Relaxed structures: F-43m NbRuSb(110) on P21/c As2Se3(010)

2 cells of NbRuSb(110) on 1 of As2Se3(010), with [1-10] along [100]; the film is strained by −0.7% and −1.7% in the plane and +1.3% along its normal. The learned potential PET-MAD placed the film on the substrate, for up to three pairs of terminations. DFT then relaxed up to 6 Å on each side of the interface, with the rest of the substrate held and the rest of the film rigid, and the same atoms of each slab alone.

The interface (20 As, 22 Nb, 22 Ru, 22 Sb and 30 Se atoms), relaxed in r2SCAN+rVV10:
116
Lattice="4.3063 0 0 -0.1093 12.1222 0 0 0 61.44" pbc="T T F"
Se 2.314 10.37 6.959
Se 2.379 4.961 7.115
As 3.853 12.05 7.809
As 3.94 3.297 7.951
Se 0.331 7.639 8.008
Se 2.532 1.573 8.948
As 1.745 9.346 9.042
As 1.745 6.024 9.161
Se 0.171 11.004 9.867
Se 0.216 4.325 10.043
Se 4.123 7.921 11.943
Se 4.177 1.185 12.228
As 2.615 6.195 12.791
As 2.608 2.859 13.009
Se 1.805 10.65 13.056
Se 4.013 4.589 14.016
As 0.4 8.92 14.062
As 0.517 0.134 14.281
Se 1.97 7.246 14.843
Se 2.025 1.86 15.128
Se 2.172 10.262 16.934
Se 2.227 4.877 17.219
As 3.68 11.988 17.782
As 3.797 3.203 18
Se 0.184 7.533 18.047
Se 2.391 1.472 19.007
As 1.589 9.264 19.053
As 1.582 5.927 19.272
Se 0.02 10.938 19.834
Se 0.074 4.201 20.119
Se 4.123 7.921 21.925
Se 4.177 1.185 22.21
As 2.615 6.195 22.773
As 2.608 2.859 22.991
Se 1.805 10.65 23.038
Se 4.013 4.589 23.998
As 0.4 8.92 24.044
As 0.517 0.134 24.263
Se 1.97 7.246 24.825
Se 2.025 1.86 25.11
Se 1.643 10.185 27.102
Se 1.756 4.718 27.235
As 3.029 11.909 27.355
As 3.313 3.064 28.015
Se 3.907 7.458 28.419
Se 1.864 1.301 28.781
As 1.214 5.893 29.266
As 0.977 8.891 29.939
Se 3.929 4.14 30.301
Se 0.019 10.995 30.627
Sb 2.332 1.354 32.279
Sb 2.334 7.379 32.307
Ru 0.144 9.043 32.313
Nb 2.237 10.609 32.336
Ru 0.191 3.001 32.404
Nb 2.298 4.453 32.366
Nb 0.193 1.404 34.5
Ru 2.308 5.933 34.544
Nb 0.157 7.475 34.494
Ru 2.239 11.972 34.525
Sb 0.152 4.422 34.575
Sb 0.089 10.461 34.559
Sb 2.337 1.366 36.721
Ru 0.179 2.902 36.737
Nb 2.32 4.415 36.74
Sb 2.287 7.432 36.729
Ru 0.129 8.967 36.73
Nb 2.263 10.479 36.739
Nb 0.195 1.385 38.925
Sb 0.157 4.398 38.93
Ru 2.307 5.936 38.929
Nb 0.14 7.446 38.925
Sb 0.103 10.459 38.93
Ru 2.252 11.997 38.929
Sb 2.338 1.367 41.133
Ru 0.181 2.905 41.132
Nb 2.321 4.416 41.128
Sb 2.283 7.428 41.133
Ru 0.126 8.966 41.132
Nb 2.266 10.477 41.128
Nb 0.195 1.385 43.331
Sb 0.157 4.398 43.336
Ru 2.307 5.936 43.334
Nb 0.14 7.446 43.331
Sb 0.103 10.459 43.336
Ru 2.252 11.997 43.334
Sb 2.338 1.367 45.539
Ru 0.181 2.905 45.537
Nb 2.321 4.416 45.534
Sb 2.283 7.428 45.539
Ru 0.126 8.966 45.537
Nb 2.266 10.477 45.534
Nb 0.195 1.385 47.737
Sb 0.157 4.398 47.742
Ru 2.307 5.936 47.74
Nb 0.14 7.446 47.737
Sb 0.103 10.459 47.742
Ru 2.252 11.997 47.74
Ru 0.18 2.898 49.917
Nb 2.32 4.404 49.91
Ru 0.126 8.959 49.917
Nb 2.265 10.465 49.91
Sb 2.337 1.358 49.958
Sb 2.283 7.419 49.958
Sb 0.155 4.406 52.08
Ru 2.305 5.888 52.137
Sb 0.101 10.467 52.08
Ru 2.25 11.949 52.137
Nb 0.195 1.393 52.193
Nb 0.14 7.454 52.193
Ru 0.183 2.902 54.184
Nb 2.317 4.362 54.194
Ru 0.128 8.963 54.184
Nb 2.262 10.423 54.194
Sb 2.336 1.254 54.494
Sb 2.281 7.316 54.494

The strained slab of F-43m NbRuSb(110) alone (22 Nb, 22 Ru and 22 Sb atoms), relaxed in r2SCAN+rVV10:
66
Lattice="4.3063 0 0 -0.1093 12.1222 0 0 0 35.84" pbc="T T F"
Sb 2.359 1.224 6.706
Sb 2.304 7.286 6.706
Ru 0.201 2.928 7.074
Nb 2.339 4.4 7.082
Ru 0.146 8.989 7.074
Nb 2.284 10.461 7.082
Nb 0.223 1.457 9.052
Ru 2.333 5.935 9.101
Nb 0.168 7.518 9.052
Ru 2.279 11.996 9.101
Sb 0.183 4.459 9.176
Sb 0.129 10.52 9.176
Sb 2.365 1.395 11.3
Ru 0.208 2.937 11.329
Nb 2.347 4.447 11.334
Sb 2.311 7.456 11.3
Ru 0.153 8.998 11.329
Nb 2.292 10.508 11.334
Nb 0.221 1.416 13.511
Sb 0.184 4.428 13.516
Ru 2.334 5.966 13.515
Nb 0.167 7.477 13.511
Sb 0.13 10.489 13.516
Ru 2.279 12.027 13.515
Sb 2.365 1.398 15.719
Ru 0.208 2.935 15.718
Nb 2.347 4.446 15.714
Sb 2.31 7.459 15.719
Ru 0.153 8.996 15.718
Nb 2.293 10.507 15.714
Nb 0.221 1.416 17.917
Sb 0.184 4.428 17.922
Ru 2.334 5.966 17.921
Nb 0.167 7.477 17.917
Sb 0.13 10.489 17.922
Ru 2.279 12.027 17.921
Sb 2.365 1.398 20.125
Ru 0.208 2.935 20.124
Nb 2.347 4.446 20.12
Sb 2.31 7.459 20.125
Ru 0.153 8.996 20.124
Nb 2.293 10.507 20.12
Nb 0.221 1.416 22.323
Sb 0.184 4.428 22.328
Ru 2.334 5.966 22.327
Nb 0.167 7.477 22.323
Sb 0.13 10.489 22.328
Ru 2.279 12.027 22.327
Sb 2.364 1.389 24.544
Ru 0.207 2.929 24.503
Nb 2.347 4.434 24.497
Sb 2.31 7.45 24.544
Ru 0.152 8.99 24.503
Nb 2.292 10.495 24.497
Sb 0.182 4.436 26.666
Ru 2.332 5.919 26.724
Sb 0.127 10.497 26.666
Ru 2.277 11.98 26.724
Nb 0.222 1.423 26.779
Nb 0.167 7.484 26.779
Ru 0.21 2.932 28.77
Nb 2.344 4.392 28.78
Ru 0.155 8.993 28.77
Nb 2.289 10.453 28.78
Sb 2.362 1.285 29.081
Sb 2.308 7.346 29.081
